Relaxed point defects in Sc5Zn6N9 (R-3m)

Each is one defect in a periodic cell, named by the atoms that it adds and removes. Nearby atoms may have rearranged, and its site needn't be the most stable one. Unless it was free, the lattice is the bulk crystal's, which may come from another functional.

One N vacancy (N62Sc35Zn42, net moment 1 μB), relaxed in r2SCAN:
139
Lattice="-1.6313 8.4767 0 8.1567 -2.8256 0 -3.2627 1.8837 -24.6893" pbc="T T T"
N 1.631 0.942 -23.419
N -3.258 3.765 -23.409
N 0 3.773 -23.409
N 3.262 3.772 -23.408
N -1.636 6.59 -23.409
N 1.635 6.591 -23.408
N -3.266 9.416 -23.408
Sc 3.269 -0.003 -22.136
Sc -1.636 2.825 -22.111
Sc 1.63 2.832 -22.136
Sc 0.003 5.647 -22.111
Sc -3.261 5.656 -22.111
Sc 3.263 5.651 -22.103
Sc -1.637 8.472 -22.136
N 4.9 -0.939 -20.853
N 0.002 1.878 -20.899
N 3.257 1.885 -20.899
N 1.626 4.712 -20.853
N -3.263 7.528 -20.853
N 0.004 7.539 -20.899
N -1.631 4.709 -20.848
Zn 1.631 0.942 -19.998
Zn 4.869 0.961 -19.915
Zn -0.004 3.736 -19.915
Zn 3.244 3.748 -19.916
Zn -1.603 6.605 -19.915
Zn 1.624 6.619 -19.916
Zn -3.236 9.412 -19.916
Zn 5.002 -0.923 -17.875
N 4.783 1.001 -17.874
Zn 0.298 1.691 -17.874
Zn 2.947 1.722 -17.875
N 0.004 3.641 -17.874
N 3.162 3.684 -17.874
Zn -1.631 4.709 -17.875
Zn 1.561 4.794 -17.875
N -1.524 6.66 -17.874
N 1.61 6.722 -17.874
Zn -3.301 7.432 -17.875
Zn 0.018 7.889 -17.875
N -3.14 9.373 -17.874
Zn 1.631 0.942 -15.752
Zn 4.869 0.961 -15.834
Zn -0.004 3.736 -15.834
Zn 3.243 3.748 -15.833
Zn -1.602 6.605 -15.834
Zn 1.624 6.62 -15.833
Zn -3.236 9.412 -15.833
N 4.9 -0.939 -14.895
N -1.631 4.709 -14.9
N 1.626 4.712 -14.895
N 4.894 4.703 -14.895
N 0.001 1.878 -14.848
N 3.257 1.885 -14.848
N 0.004 7.539 -14.848
Sc 3.269 -0.002 -13.612
Sc -1.636 2.825 -13.637
Sc 1.63 2.832 -13.612
Sc 4.896 2.83 -13.637
Sc 0.003 5.648 -13.637
Sc 3.263 5.651 -13.646
Sc -1.637 8.472 -13.612
N 1.631 0.942 -12.33
N 4.899 0.94 -12.341
N 0 3.773 -12.341
N 3.262 3.772 -12.342
N -1.636 6.59 -12.341
N 1.635 6.591 -12.342
N 4.89 6.591 -12.342
Sc 4.898 -0.945 -11.052
Sc -1.631 4.709 -11.056
Sc 1.632 4.714 -11.052
Sc 4.889 4.707 -11.052
Sc -0.001 1.884 -11.047
Sc 3.263 1.884 -11.046
Sc 0 7.534 -11.047
N 3.263 0 -9.803
N -1.63 2.825 -9.803
N 1.631 2.826 -9.803
N 4.893 2.825 -9.803
N 0 5.652 -9.803
N 3.263 5.651 -9.802
N -1.632 8.476 -9.803
Zn 6.526 -1.885 -8.861
Zn 1.631 0.942 -8.861
Zn 4.895 0.941 -8.862
Zn 0 3.769 -8.862
Zn 3.261 3.768 -8.861
Zn -1.633 6.592 -8.862
Zn 1.632 6.594 -8.861
N 6.525 -1.884 -6.813
Zn 3.263 0 -6.813
Zn 6.526 0 -6.813
N 1.631 0.942 -6.813
N 4.894 0.942 -6.814
Zn 1.631 2.826 -6.813
Zn 4.893 2.825 -6.813
N 0 3.768 -6.814
N 3.262 3.767 -6.813
Zn 0 5.652 -6.813
Zn 3.263 5.651 -6.812
N -1.632 6.593 -6.814
N 1.631 6.593 -6.813
Zn -1.631 8.476 -6.813
Zn 6.526 -1.883 -4.765
Zn 1.632 0.942 -4.765
Zn 4.894 0.942 -4.766
Zn 0 3.767 -4.765
Zn 3.262 3.768 -4.765
Zn -1.632 6.593 -4.766
Zn 1.631 6.593 -4.765
N 3.263 0 -3.825
N 6.525 0 -3.825
N 1.631 2.826 -3.824
N 4.894 2.826 -3.825
N 0 5.651 -3.825
N 3.263 5.651 -3.825
N -1.631 8.477 -3.825
Sc 4.894 -0.942 -2.579
Sc 0 1.883 -2.576
Sc 3.263 1.884 -2.576
Sc 6.525 1.884 -2.577
Sc 1.631 4.709 -2.576
Sc 4.895 4.71 -2.577
Sc 0 7.534 -2.577
N 6.526 -1.884 -1.287
N 1.632 0.941 -1.287
N 4.894 0.942 -1.287
N -0.002 3.767 -1.287
N 3.263 3.769 -1.287
N 6.525 3.767 -1.288
N 1.631 6.593 -1.287
Sc 3.262 0 -0.007
Sc 6.526 0 -0.007
Sc 1.631 2.826 0.001
Sc 4.895 2.83 -0.002
Sc -0.004 5.649 -0.002
Sc 3.263 5.65 -0.007
Sc -1.628 8.474 -0.002
